Relaxed structures: amorphous SiO2/HfO2 with an oxide layer of 50% Li and 50% Y

Each slab has the added oxide between SiO2 below and HfO2 above. Learned potentials melted, quenched and relaxed it. DFT then relaxed only its middle, for up to 12 steps.

A slab (Hf24Li4O104Si24Y4), relaxed in r2SCAN:
160
Lattice="10.5 0 0 0 10.5 0 0 0 28" pbc="T T F"
O 2.121 7.28 5.047
O 0.8 4.905 5.063
O 0.813 2.128 5.408
O 10.127 7.461 5.418
O 3.674 9.359 5.352
O 4.831 1.484 5.456
O 3.021 3.514 5.523
Si 0.868 6.426 5.63
O 6.137 9.443 5.687
Si 1.425 3.586 5.811
O 0.05 10.174 5.821
Si 4.831 10.38 5.93
Si 3.241 7.932 6.018
Si 4.372 2.923 6.212
O 5.405 4.219 6.196
O 4.287 6.705 6.203
O 6.742 6.724 6.439
Si 9.913 8.779 6.371
Si 0.687 0.964 6.558
O 8.355 8.876 6.601
Si 6.857 8.357 6.683
Si 5.452 5.758 6.81
O 1.055 6.288 7.249
O 2.126 0.716 7.3
O 1.073 3.748 7.386
O 2.691 8.242 7.536
O 4.603 10.493 7.523
O 10.264 1.556 7.782
O 4.023 2.496 7.755
O 0.096 8.623 7.833
Si 1.317 7.613 8.139
Si 3.498 0.993 8.153
O 6.269 8.581 8.169
O 5.309 5.519 8.416
Si 0.381 2.865 8.541
O 9.595 3.654 9.148
O 7.761 5.426 9.452
O 3.48 0.714 9.745
O 1.349 7.276 9.681
Si 6.872 8.604 9.668
Si 6.197 5.757 9.754
O 1.145 2.309 9.857
O 8.545 8.633 9.944
Si 8.898 4.578 10.269
O 6.186 7.295 10.333
O 9.472 0.745 10.409
O 6.791 10.106 10.375
O 5.567 4.708 10.785
O 3.148 8.775 10.833
Si 8.408 10.086 10.796
Li 9.844 7.314 10.855
Si 0.413 1.325 10.963
O 9.95 5.455 11.086
Si 2.207 7.452 11.082
Si 3.035 10.361 11.078
O 1.426 0.117 11.248
Li 3.681 4.693 11.2
O 8.091 3.854 11.539
O 3.002 6.225 11.581
O 0.875 7.788 12.036
O 0.229 2.147 12.328
Hf 6.213 3.506 12.266
O 8.593 9.894 12.375
O 3.764 0.265 12.464
O 6.301 1.636 12.592
O 8.548 7.243 12.604
O 4.185 3.644 12.687
Y 9.233 5.29 13.171
Si 8.633 8.634 13.399
Si 0.851 7.721 13.668
Si 0.556 2.382 13.911
Hf 5.135 0.742 13.966
O 1.8 3.478 13.953
Si 3.408 3.467 14.086
O 6.714 4.258 14.137
O 2.24 8.344 14.129
Li 2.365 10.275 14.056
O 0.555 6.194 14.213
O 10.102 8.681 14.156
O 9.664 3.197 14.349
O 7.409 8.801 14.45
O 0.971 1.081 14.743
O 3.975 2.109 14.749
O 4.048 4.683 15.059
O 4.167 9.963 15.208
Si 5.676 4.842 15.315
O 6.583 1.197 15.412
O 8.798 6.213 15.41
O 5.787 6.455 15.458
Y 3.66 7.743 15.584
Hf 8.114 2.729 15.69
Hf 7.504 7.501 15.986
O 9.005 1.047 16.116
Hf 0.278 5.621 16.302
O 2.019 6.609 16.487
O 6.14 3.935 16.571
Y 0.488 0.299 16.833
O 1.565 4.108 16.848
O 9.225 4.055 16.79
O 5.816 9.105 16.912
O 8.686 9.093 16.858
O 2.278 9.268 16.87
Hf 7.283 0.19 17.103
Li 3.215 5.192 17.112
Hf 3.889 0.033 17.217
O 2.497 1.383 17.477
O 7.646 2.101 17.826
O 5.381 1.211 17.935
O 10.329 6.844 17.878
O 4.134 6.968 17.916
O 7.319 7.101 18.048
O 0.107 1.869 18.355
Hf 1.862 3.032 18.449
Y 1.958 7.829 18.421
Hf 5.748 3.114 18.474
Hf 9.17 3.274 18.623
Hf 5.586 8.059 18.628
Hf 9.067 8.212 18.628
O 3.849 3.89 18.788
O 0.237 9.367 18.944
O 3.966 9.461 18.999
O 7.322 4.221 19.139
O 0.341 4.337 19.142
O 7.369 9.6 19.063
O 2.086 3.027 20.691
O 5.583 3.028 20.693
O 9.085 3.023 20.695
O 2.086 8.275 20.707
O 5.584 8.276 20.708
O 9.085 8.272 20.706
O 2.086 0.301 20.895
O 5.588 0.301 20.897
O 9.086 0.295 20.9
O 2.085 5.553 20.892
O 5.591 5.553 20.897
O 9.088 5.551 20.893
Hf 0.336 4.438 21.177
Hf 3.837 4.441 21.177
Hf 7.338 4.439 21.181
Hf 0.337 9.686 21.191
Hf 3.836 9.688 21.191
Hf 7.335 9.686 21.193
Hf 2.087 1.777 22.277
Hf 5.587 1.776 22.278
Hf 9.087 1.772 22.279
Hf 2.087 7.02 22.287
Hf 5.588 7.022 22.288
Hf 9.088 7.019 22.287
O 0.339 3.067 22.648
O 3.833 3.069 22.648
O 0.337 0.628 22.709
O 3.837 0.63 22.708
O 7.337 0.627 22.713
O 7.332 3.065 22.65
O 0.336 5.873 22.708
O 3.836 5.874 22.707
O 7.342 5.872 22.711
O 0.337 8.314 22.663
O 3.835 8.314 22.663
O 7.332 8.313 22.664

A slab (Hf24Li4O104Si24Y4), relaxed in r2SCAN:
160
Lattice="10.5 0 0 0 10.5 0 0 0 28" pbc="T T F"
O 8.537 1.519 5.203
O 7.627 9.33 5.24
O 7.318 6.586 5.305
O 9.685 7.836 5.435
O 0.241 3.421 5.546
O 8.149 4.062 5.478
O 1.026 5.926 5.71
Si 7.677 0.293 5.934
Si 9.214 2.897 5.862
O 5.529 4.662 5.85
Si 8.112 7.9 5.87
Si 7.079 5.138 6.04
O 2.837 4.144 6.097
Si 1.261 4.443 6.347
Si 0.442 7.311 6.288
O 6.146 0.677 6.367
O 1.574 8.473 6.554
Si 4.309 4.074 6.776
O 4.557 2.524 7.088
O 8.451 0.153 7.352
O 9.367 2.627 7.46
O 7.882 7.853 7.491
O 7.405 5.312 7.631
Si 5.653 1.527 7.687
O 10.353 6.924 7.739
O 3.285 7.091 7.852
Si 2.449 8.462 7.938
O 0.984 4.418 7.967
Si 8.473 1.536 8.22
O 4.376 4.827 8.21
O 7.002 2.208 8.29
O 3.362 9.729 8.285
Si 7.291 6.694 8.48
O 5.745 7.101 8.628
Si 4.351 6.326 8.786
O 5.097 0.797 9.019
Si 0.037 7.742 9.177
O 1.536 8.288 9.255
O 9.653 9.087 9.341
Si 0.825 3.941 9.486
O 1.079 2.348 9.632
O 9.037 1.212 9.659
Si 4.026 10.256 9.699
O 7.943 6.392 9.888
O 9.803 4.302 9.955
O 1.888 4.71 10.428
O 4.069 6.141 10.386
Si 9.394 10.306 10.353
O 2.852 0.614 10.489
O 10.341 6.795 10.473
Si 9.201 5.653 10.611
O 4.577 9.191 10.706
Si 1.513 1.386 10.862
O 0.237 0.294 11.208
O 8.099 9.925 11.196
Si 3.194 5.098 11.308
Li 5.445 7.889 11.596
Li 5.617 3.003 11.824
O 3.982 3.817 11.891
O 8.679 5.359 12.075
O 1.568 2.175 12.264
O 2.713 5.931 12.646
Si 7.472 9.836 12.695
O 6.852 8.352 12.891
O 6.647 0.663 13.096
O 6.739 3.695 13.165
Li 2.805 9.309 13.245
Si 8.177 4.453 13.332
Y 10.264 1.397 13.395
O 9.235 3.277 13.631
O 5.137 6.631 13.625
O 8.888 9.92 13.559
Y 2.969 3.179 13.901
Si 3.566 6.436 13.975
O 1.296 10.087 14.169
O 7.996 5.597 14.49
O 2.972 7.851 14.482
Y 6.604 2.142 14.681
Hf 6.748 7.141 14.677
Li 0.941 8.266 14.724
O 1.366 1.982 14.896
O 4.433 1.979 14.851
O 3.481 5.127 14.966
O 8.715 1.066 15.266
Si 8.613 9.864 15.255
O 7.239 8.976 15.379
Si 1.585 0.486 15.466
O 9.831 8.806 15.554
O 2.95 0.091 16.262
O 5.547 6.795 16.476
O 0.52 0.371 16.729
O 8.078 3.337 16.778
O 5.465 3.358 16.793
Y 4.092 8.633 16.801
O 5.525 0.07 16.881
O 2.875 3.332 16.855
O 8.082 6.689 16.875
Hf 4.187 1.692 17.05
O 0.073 3.367 17.003
O 0.149 6.656 17.035
O 2.964 6.771 17.009
Hf 3.961 5.049 17.071
Hf 9.3 1.698 17.231
O 8.491 10.182 17.169
Hf 9.291 5.007 17.333
Hf 9.293 8.236 17.405
Hf 1.491 3.313 18.438
Hf 6.681 3.331 18.419
Hf 1.579 6.844 18.448
Hf 6.587 6.8 18.367
O 2.55 8.765 18.396
Hf 6.752 10.262 18.437
O 2.649 1.514 18.541
Hf 1.478 10.413 18.524
O 7.802 1.596 18.61
O 2.577 5.027 18.676
O 7.823 5.046 18.726
O 5.262 5.14 18.764
O 7.775 8.443 18.755
O 5.303 8.532 18.753
O 0.043 1.561 18.928
O 5.276 1.702 18.861
O 0.035 5.024 18.948
O 0.094 8.631 18.887
O 6.427 3.336 20.534
O 6.425 6.84 20.537
O 6.425 10.346 20.533
O 1.18 3.331 20.555
O 1.178 6.835 20.558
O 1.18 10.338 20.556
O 3.898 3.338 20.738
O 9.152 3.333 20.742
O 3.896 6.839 20.735
O 9.153 6.836 20.745
O 3.896 10.339 20.736
O 9.152 10.335 20.74
Hf 5.015 1.589 21.017
Hf 10.27 1.584 21.037
Hf 5.014 5.089 21.018
Hf 10.267 5.084 21.04
Hf 5.013 8.591 21.016
Hf 10.268 8.587 21.039
Hf 2.434 3.335 22.137
Hf 7.675 3.334 22.123
Hf 2.435 6.837 22.137
Hf 7.676 6.837 22.124
Hf 2.435 10.337 22.138
Hf 7.676 10.338 22.122
O 1.139 1.588 22.514
O 6.383 1.593 22.494
O 1.138 5.086 22.514
O 6.382 5.091 22.491
O 1.139 8.588 22.514
O 6.383 8.596 22.487
O 3.584 1.586 22.554
O 8.825 1.583 22.556
O 3.582 5.088 22.552
O 8.822 5.084 22.555
O 3.583 8.587 22.553
O 8.823 8.587 22.557

A slab (Hf24Li4O104Si24Y4), relaxed in r2SCAN:
160
Lattice="10.5 0 0 0 10.5 0 0 0 28" pbc="T T F"
O 0.289 7.352 5.09
O 8.168 8.371 5.088
O 7.539 0.433 5.248
O 5.524 9.154 5.22
O 8.546 5.795 5.298
O 2.95 8.216 5.295
O 7.878 3.098 5.624
Si 9.219 7.242 5.623
Si 7.068 9.426 5.69
Si 4.06 9.236 5.949
O 3.415 0.221 5.95
O 9.895 1.526 6.017
O 10.325 4.081 5.995
Si 1.636 7.568 6.016
Si 8.265 1.59 6.125
O 1.94 2.366 6.143
Si 8.732 4.411 6.116
Si 0.412 2.685 6.56
O 2.099 6.208 6.789
Si 2.875 1.327 6.994
O 9.375 7.399 7.24
O 1.203 8.597 7.206
O 7.112 9.356 7.322
O 4.313 8.902 7.5
O 4.19 2.051 7.64
O 7.849 1.303 7.704
O 8.316 4.594 7.66
O 6.626 6.675 7.724
Si 10.303 8.498 8.004
O 9.588 9.929 7.954
O 1.874 0.763 8.184
O 0.317 2.795 8.189
O 5.764 4.244 8.189
O 3.12 4.274 8.214
Si 6.991 5.284 8.304
Si 2.657 5.803 8.264
Si 8.041 10.284 8.29
Si 4.426 3.384 8.543
O 3.954 6.67 8.72
Li 7.081 8.05 8.658
Si 4.27 8.206 8.943
Si 0.873 1.621 9.159
O 1.443 5.925 9.343
O 10.483 8.436 9.647
O 7.629 9.991 9.763
O 10.315 0.678 9.94
O 7.475 5.335 9.899
O 5.618 8.272 9.869
O 3.104 8.802 9.902
O 4.63 2.94 10.072
O 1.535 2.404 10.442
Si 10.339 9.737 10.684
Si 0.974 5.996 10.871
O 9.883 6.136 10.987
Li 6.745 0.384 11.107
Si 8.277 5.917 11.129
Si 6.111 7.979 11.39
Si 2.467 8.657 11.374
O 6.984 2.671 11.497
Si 5.317 2.821 11.532
O 7.646 7.383 11.48
O 1.288 9.758 11.476
Si 0.773 3.059 11.713
O 9.66 3.052 11.667
O 1.391 4.625 11.733
O 1.875 7.125 11.66
O 9.289 9.594 11.862
O 4.846 1.377 12.083
O 5.06 7.095 12.233
O 6.3 9.332 12.317
Si 8.197 3.338 12.377
O 4.817 4.032 12.429
O 8.062 4.958 12.411
O 3.434 9.184 12.539
O 1.296 2.303 13.05
Y 3.207 0.822 13.211
Y 3.309 5.068 13.389
Hf 8.264 9.022 13.457
O 8.16 2.833 13.894
Hf 4.961 8.425 13.881
O 3.331 7.114 14.358
O 6.844 7.943 14.441
O 8.326 0.134 14.546
O 3.284 2.763 14.649
O 1.266 4.817 14.648
O 9.76 8.316 14.623
O 4.379 10.21 14.702
Hf 1.383 2.897 15.098
Hf 7.643 1.881 15.555
O 4.214 5.162 15.593
Y 0.548 6.768 15.554
O 1.196 0.79 15.793
Li 7.617 6.762 15.789
Si 3.807 6.701 15.889
O 4.756 7.995 16.185
Y 9.655 9.873 16.244
O 6.542 0.456 16.403
O 6.33 3.264 16.418
O 9.277 1.677 16.629
Hf 4.237 3.38 16.689
O 9.421 6.209 16.721
Hf 4.786 10.121 16.734
O 2.49 6.723 16.815
O 2.072 3.057 16.988
O 6.371 6.178 17.084
O 4.045 1.413 17.29
O 0.432 8.428 17.32
Hf 2.053 1.017 17.556
O 8.177 8.681 17.75
O 2.859 9.644 17.781
Hf 6.699 4.566 18.112
Li 7.191 10.333 18.126
O 8.542 3.928 18.293
O 4.775 4.097 18.37
Hf 9.523 7.263 18.374
O 5.602 9.5 18.409
Hf 6.17 7.653 18.516
Hf 9.39 2.246 18.643
Hf 2.437 7.784 18.564
O 0.676 1.166 18.944
O 4.277 6.974 18.959
O 7.959 1.122 19.096
O 7.739 6.368 19.133
O 0.875 6.616 19.097
O 2.603 2.499 20.711
O 6.099 2.496 20.71
O 9.602 2.494 20.71
O 2.595 7.748 20.706
O 6.102 7.745 20.708
O 9.604 7.745 20.708
O 2.6 5.221 20.901
O 6.102 5.22 20.901
O 9.601 5.216 20.897
O 2.602 10.473 20.902
O 6.101 10.469 20.9
O 9.602 10.469 20.899
Hf 0.852 1.089 21.193
Hf 4.352 1.09 21.194
Hf 7.852 1.087 21.192
Hf 0.85 6.339 21.19
Hf 4.351 6.337 21.189
Hf 7.853 6.336 21.19
Hf 2.601 3.754 22.294
Hf 6.101 3.752 22.293
Hf 9.601 3.752 22.292
Hf 2.6 9.002 22.29
Hf 6.101 9.002 22.289
Hf 9.601 9.001 22.291
O 0.852 2.462 22.665
O 4.352 2.462 22.666
O 7.851 2.461 22.662
O 0.849 4.903 22.719
O 4.351 4.904 22.719
O 7.853 4.903 22.72
O 0.851 7.71 22.663
O 4.347 7.712 22.657
O 7.853 7.71 22.66
O 0.85 10.153 22.72
O 4.352 10.152 22.719
O 7.85 10.152 22.719

A slab (Hf24Li4O104Si24Y4), relaxed in r2SCAN:
160
Lattice="10.5 0 0 0 10.5 0 0 0 29" pbc="T T F"
O 8.62 4.161 5.492
O 5.714 4.137 5.685
O 0.747 5.16 5.65
O 2.702 7.331 5.778
O 5.277 7.773 5.964
O 3.892 2.138 6.112
O 7.341 6.293 6.101
Si 7.195 4.681 6.163
Si 10.064 4.243 6.312
O 3.81 9.864 6.29
O 3.202 4.806 6.401
Si 2.022 5.938 6.367
Si 4.367 3.67 6.535
Si 3.845 8.242 6.532
O 0.061 2.708 6.661
Si 6.628 7.547 6.818
O 7.486 8.92 6.75
O 9.301 0.423 6.931
Si 3.911 0.792 7.07
Si 8.727 9.537 7.582
O 7.202 4.192 7.701
O 1.394 6.51 7.75
O 9.757 8.275 7.664
Si 9.943 1.676 7.785
O 9.688 4.899 7.763
O 2.667 0.768 8.081
O 5.21 1.019 8.066
O 4.679 3.568 8.124
O 3.847 7.892 8.136
O 6.277 7.185 8.385
Si 0.535 7.675 8.47
Si 8.517 4.153 8.62
O 8.979 2.593 8.737
O 1.433 8.998 8.714
O 0.371 0.977 8.917
O 8.257 10.079 9.032
Si 1.675 0.043 9.118
Si 5.148 2.332 9.053
Si 4.896 7.31 9.243
O 10.397 7.01 9.826
O 6.458 2.783 9.877
O 8.6 4.946 10.009
O 4.399 6.036 10.02
O 4.021 2.035 10.18
O 5.348 8.435 10.344
O 2.26 0.014 10.611
Si 9.116 6.385 10.583
O 7.843 7.335 10.695
Si 8.335 10.401 10.668
Li 3.133 5.565 11.139
O 8.072 1.432 11.229
O 9.768 9.87 11.23
Si 6.59 8.192 11.333
Si 6.947 2.595 11.425
O 7.175 9.675 11.528
Si 3.965 2.366 11.734
O 2.976 3.642 11.93
Li 9.474 3.839 11.869
O 9.613 5.922 12.071
O 7.605 3.835 12.174
Si 2.572 10.273 12.175
O 5.505 2.486 12.28
O 1.713 5.681 12.647
O 3.381 9 12.616
O 3.38 1.168 12.68
O 6.205 7.451 12.716
Si 10.311 9.624 12.771
O 0.313 8.065 12.864
O 0.341 3.418 13.004
O 1.183 10.477 12.975
Si 1.794 4.034 13.073
Si 0.317 6.478 13.067
Y 6.547 5.363 13.385
O 9.302 10.155 13.86
O 4.632 5.735 14.117
Y 4.49 8.073 14.202
O 2.571 3.688 14.46
O 0 5.961 14.535
Y 3.716 1.578 15.044
O 7.949 3.195 15.11
O 7.696 5.891 15.168
O 4.705 10.126 15.177
Y 9.331 1.132 15.358
Hf 9.402 4.561 15.401
Hf 3.574 5.046 15.702
O 3.026 7.117 15.673
O 7.15 0.79 15.821
O 4.922 3.348 15.797
O 6.365 8.109 15.754
O 10.482 3.029 16.104
Si 7.576 7.136 16.248
O 8.981 7.932 16.315
O 2.344 0.904 16.39
Hf 6.66 2.519 16.546
Hf 5.873 9.839 16.772
O 10.203 0.064 17.029
O 2.022 4.886 17.145
O 9.369 5.021 17.31
O 4.644 5.872 17.253
O 5.253 1.239 17.586
Hf 3.046 7.529 17.633
O 7.282 6.604 17.753
O 4.389 8.903 17.79
Hf 0.532 3.859 17.904
Hf 1.512 0.298 17.958
O 1.36 8.653 18.018
Hf 9.624 8.789 17.977
O 7.955 2.409 18.074
O 7.748 9.791 18.081
O 0.841 2.062 18.641
O 4.09 3.461 18.961
Hf 4.732 5.291 19.077
Hf 8.498 5.684 19.09
O 9.683 7.242 19.247
Hf 8.268 0.831 19.256
O 3.118 6.458 19.397
Hf 4.67 1.592 19.496
O 2.993 0.555 19.569
O 10.102 4.54 19.691
O 9.934 10.184 19.68
O 6.614 4.934 19.754
O 6.44 0.671 19.944
Li 1.112 7.125 19.95
Li 1.559 1.792 20.232
O 1.286 3.187 21.376
O 4.784 3.192 21.374
O 8.293 3.187 21.376
O 1.289 8.436 21.384
O 4.788 8.441 21.382
O 8.297 8.436 21.385
O 1.284 0.464 21.579
O 4.786 0.466 21.573
O 8.289 0.463 21.578
O 1.287 5.715 21.577
O 4.789 5.719 21.569
O 8.289 5.715 21.574
Hf 3.038 4.604 21.858
Hf 6.537 4.605 21.857
Hf 10.038 4.602 21.862
Hf 3.035 9.853 21.866
Hf 6.536 9.853 21.866
Hf 10.038 9.85 21.87
Hf 1.285 1.942 22.964
Hf 4.785 1.942 22.958
Hf 8.287 1.939 22.962
Hf 1.288 7.187 22.968
Hf 4.79 7.188 22.964
Hf 8.291 7.186 22.967
O 3.035 3.237 23.332
O 6.534 3.236 23.328
O 10.036 3.235 23.338
O 3.037 8.484 23.34
O 6.54 8.484 23.338
O 10.041 8.483 23.347
O 3.036 0.796 23.389
O 6.534 0.796 23.386
O 10.035 0.794 23.392
O 3.042 6.042 23.386
O 6.538 6.042 23.385
O 10.037 6.04 23.39

A slab (Hf24Li4O104Si24Y4), relaxed in r2SCAN:
160
Lattice="10.5 0 0 0 10.5 0 0 0 28" pbc="T T F"
O 6.755 5.609 5.141
O 3.919 6.022 5.131
O 9.316 6.219 5.148
O 10.026 8.776 5.147
O 8.464 3.611 5.315
O 1.366 6.71 5.314
O 8.96 0.891 5.53
Si 8.218 5.173 5.714
Si 10.4 7.28 5.715
O 2.693 2.35 5.828
Si 5.292 5.45 5.814
O 5.055 3.831 5.882
O 0.951 0.298 5.995
Si 9.948 10.167 5.997
Si 8.991 2.382 6.234
Si 2.692 6.386 6.165
O 4.995 1.237 6.522
Si 4.161 2.634 6.5
O 0.071 2.704 6.507
Si 1.38 1.749 6.593
O 3.12 7.67 7.059
O 5.299 9.043 7.133
O 5.401 6.365 7.181
O 2.547 5.173 7.258
O 8.339 5.241 7.333
O 10.437 7.407 7.346
O 9.418 9.768 7.496
Si 5.199 0.071 7.648
O 8.08 2.36 7.588
Si 4.609 7.704 7.716
O 3.86 3.095 8.022
O 1.715 1.569 8.157
Si 9.597 8.398 8.346
O 6.625 0.3 8.356
O 3.906 0.121 8.627
Si 3.162 4.442 8.586
O 8.208 7.57 8.615
Si 7.252 1.764 8.809
Si 8.342 5.941 8.774
O 6.147 2.912 9.008
Si 2.721 0.99 9.33
O 4.482 5.034 9.334
O 4.701 7.804 9.33
O 7.046 5.317 9.562
Li 6.717 8.827 9.551
O 1.979 4.472 9.674
O 10.48 8.662 9.653
Si 5.837 4.272 9.83
O 9.579 5.642 9.763
O 8.066 1.56 10.158
O 1.86 10.446 10.178
O 3.359 2.093 10.343
Si 0.61 9.66 10.793
Si 4.337 7.429 10.928
O 7.637 9.481 10.892
O 2.971 6.506 11.064
O 9.975 0.215 11.235
Si 8.345 0.337 11.222
Si 2.141 5.12 11.172
O 5.457 3.632 11.312
Si 9.612 5.704 11.411
O 5.675 6.68 11.483
Si 3.997 2.825 11.664
O 0.654 5.333 11.8
O 4.056 8.74 11.763
O 9.283 7.252 11.914
O 2.986 4.065 12.073
O 8.348 4.989 12.125
O 1.086 8.871 12.123
O 7.945 1.04 12.663
Hf 7.255 6.834 12.684
O 4.199 1.825 12.849
Li 7.113 3.303 12.759
Hf 10.157 8.286 13.531
O 6.742 8.534 13.565
Y 3.065 8.77 13.631
O 9.66 10.082 14.136
Si 8.48 0.67 14.166
O 6.465 5.95 14.241
O 8.81 7.122 14.514
O 1.195 7.712 14.517
O 5.978 3.329 14.551
O 3.66 6.689 14.748
O 4.766 9.866 14.753
O 2.328 0.027 14.9
O 8.776 2.084 14.868
Hf 4.785 5.009 14.937
Si 6.256 9.314 14.867
Y 4.338 1.638 14.972
O 7.273 0.057 15.081
O 3.219 3.786 15.503
Hf 7.64 6.517 15.969
Hf 7.435 2.865 16.075
Y 1.961 6.557 16.14
O 8.19 4.706 16.248
O 6.309 8.331 16.254
O 5.86 1.765 16.639
Hf 1.9 0.046 16.73
O 5.594 5.381 16.693
O 0.768 4.888 16.774
O 0.589 1.552 16.887
O 3.165 1.589 17.085
Hf 1.893 3.285 17.079
O 1.188 8.546 17.164
Li 9.51 4.472 17.546
O 8.715 7.274 17.535
O 8.515 2.639 17.831
O 3.667 9.677 17.871
O 3.663 7.091 18.047
Hf 5.406 8.456 18.097
O 9.114 10.2 18.234
O 3.083 4.363 18.265
Y 4.899 1.389 18.456
Hf 9.884 1.542 18.548
Hf 9.89 8.466 18.486
Hf 4.876 5.083 18.582
Hf 2.412 8.417 18.885
O 0.759 3.126 18.997
Li 1.336 5.05 18.981
O 6.029 10.064 19.042
O 5.763 3.375 19.058
O 6.019 6.809 19.069
O 0.945 6.975 19.122
O 1.112 10.102 19.107
O 4.67 1.501 20.723
O 9.92 1.506 20.72
O 4.674 5.002 20.723
O 9.924 5.008 20.722
O 4.676 8.507 20.726
O 9.927 8.5 20.723
O 1.945 1.501 20.916
O 7.195 1.503 20.919
O 1.949 5.002 20.918
O 7.199 5.003 20.917
O 1.954 8.501 20.917
O 7.201 8.5 20.919
Hf 0.831 3.252 21.204
Hf 6.081 3.253 21.206
Hf 0.833 6.753 21.207
Hf 6.085 6.752 21.207
Hf 0.834 10.25 21.203
Hf 6.082 10.251 21.208
Hf 3.416 1.5 22.305
Hf 8.666 1.502 22.304
Hf 3.417 4.999 22.307
Hf 8.668 5.002 22.306
Hf 3.42 8.501 22.308
Hf 8.67 8.501 22.307
O 2.267 3.249 22.733
O 4.708 3.251 22.675
O 7.518 3.254 22.734
O 9.958 3.254 22.673
O 4.711 6.749 22.676
O 2.27 6.752 22.736
O 7.521 6.751 22.736
O 9.962 6.752 22.678
O 2.269 10.25 22.732
O 4.711 10.253 22.68
O 7.52 10.25 22.733
O 9.96 10.254 22.671

A slab (Hf24Li4O104Si24Y4), relaxed in r2SCAN:
160
Lattice="10.5 0 0 0 10.5 0 0 0 28" pbc="T T F"
O 10.09 9.16 5.117
O 9.346 1.275 5.201
O 10.116 6.56 5.186
O 9.196 4.045 5.333
O 2.081 8.043 5.426
Si 0.441 7.893 5.698
O 7.469 5.895 5.867
Si 9.2 10.285 5.893
Si 9.087 5.543 5.978
O 4.703 9.292 6.017
O 7.614 9.796 5.989
Si 9.341 2.633 6.122
O 5.853 1.203 6.183
O 4.55 5.86 6.173
Si 3.198 8.731 6.498
Si 6.062 10.117 6.528
O 5.995 3.833 6.644
Si 6.083 5.442 6.64
O 0.166 2.857 7.024
Si 6.465 2.39 7.126
O 8.076 2.392 7.101
O 2.293 9.936 7.093
O 0.282 7.858 7.34
O 10.027 10.475 7.298
O 1.754 5.787 7.441
Si 3.392 6.002 7.375
O 9.614 5.577 7.554
O 3.493 7.612 7.651
Si 1.002 10.329 7.992
O 6.267 6.156 8.083
O 6.15 9.936 8.145
Si 0.398 6.431 8.15
O 3.85 4.76 8.344
O 1.461 1.271 8.574
O 6.029 2.026 8.644
Si 0.568 2.601 8.566
O 1.428 3.831 9.183
Si 6.369 0.53 9.316
O 9.717 2.578 9.409
O 0.813 9.54 9.42
Si 2.969 4.172 9.592
Si 6.609 6.219 9.676
O 7.904 0.666 9.788
O 0.225 6.581 9.755
O 3.662 2.801 10.002
O 8.115 6.758 9.987
O 5.563 7.376 10.102
O 6.481 4.76 10.421
Si 8.918 1.7 10.481
O 5.599 10.22 10.478
Si 9.474 7.033 10.812
O 2.855 5.16 10.882
Si 0.181 9.798 10.889
Si 5.364 8.68 11.04
O 9.57 8.644 11.127
O 10.026 0.746 11.195
O 3.75 8.725 11.336
O 8.21 2.798 11.42
Si 4.093 2.333 11.48
O 5.708 2.404 11.515
Li 0.751 5.303 11.454
O 3.423 0.883 11.625
Si 6.799 3.643 11.613
O 1.366 9.683 12.024
Si 2.996 9.911 12.104
O 9.727 6.287 12.19
O 6.294 8.478 12.305
O 3.518 3.32 12.617
Si 3.059 4.905 12.553
O 6.883 4.282 13.05
O 1.571 5.057 13.121
O 4.11 5.857 13.243
O 3.26 9.861 13.684
Li 5.706 5.341 13.827
Y 7.759 8.491 13.804
Li 8.306 3.515 13.984
O 9.504 10.123 14.229
O 6.997 0.099 14.264
Li 3.629 7.146 14.434
Y 0.188 5.98 14.566
Y 1.187 9.966 14.689
Y 4.96 10.208 14.94
O 1.963 7.856 15.031
Si 8.368 0.398 15.096
O 9.249 7.559 15.093
O 5.919 8.195 15.125
O 8.621 1.961 15.223
O 9.365 4.456 15.156
O 2.112 1.262 15.524
O 8.167 9.961 16.496
O 5.04 1.043 16.615
Hf 9.28 3.2 16.714
O 3.96 6.536 16.662
O 0.803 4.086 16.752
O 0.518 6.695 16.826
O 3.975 9.172 16.791
O 0.645 9.331 16.829
O 7.321 4.205 16.901
Hf 2.164 2.592 16.951
O 4.048 3.6 16.978
Hf 2.283 7.821 17.045
Hf 9.381 7.98 17.045
O 7.509 7.171 17.132
Hf 5.574 7.74 17.072
O 0.148 1.693 17.481
Hf 5.969 2.688 17.462
O 7.871 1.854 17.726
Hf 0.738 0.071 18.423
Hf 4.186 0.055 18.355
Hf 7.508 0.085 18.428
O 2.535 1.199 18.38
Hf 3.961 5.169 18.352
Hf 0.582 5.321 18.409
Hf 7.569 5.524 18.43
O 2.325 6.447 18.591
O 5.656 6.374 18.593
O 9.365 6.597 18.637
O 5.909 9.183 18.619
O 9.324 4.062 18.719
O 2.353 9.194 18.822
O 9.324 9.504 18.8
O 5.766 1.233 18.946
O 2.26 3.928 18.889
O 5.758 3.958 18.955
O 0.56 5.121 20.514
O 4.076 5.117 20.515
O 7.564 5.123 20.516
O 0.565 10.373 20.516
O 4.076 10.368 20.521
O 7.576 10.372 20.518
O 0.565 2.597 20.707
O 4.068 2.591 20.705
O 7.566 2.596 20.709
O 0.571 7.847 20.703
O 4.073 7.844 20.708
O 7.572 7.846 20.713
Hf 2.317 3.711 20.994
Hf 5.817 3.715 20.999
Hf 9.314 3.715 20.997
Hf 2.321 8.963 21
Hf 5.824 8.963 21.002
Hf 9.321 8.967 21
Hf 0.566 1.13 22.098
Hf 4.069 1.13 22.1
Hf 7.568 1.13 22.1
Hf 0.568 6.381 22.093
Hf 4.07 6.377 22.097
Hf 7.57 6.377 22.101
O 2.317 2.279 22.525
O 5.814 2.281 22.529
O 9.316 2.281 22.527
O 2.318 5.088 22.459
O 5.819 5.088 22.473
O 9.315 5.089 22.469
O 2.318 7.528 22.525
O 5.818 7.529 22.53
O 9.324 7.53 22.527
O 2.318 10.338 22.467
O 5.825 10.339 22.471
O 9.321 10.339 22.474
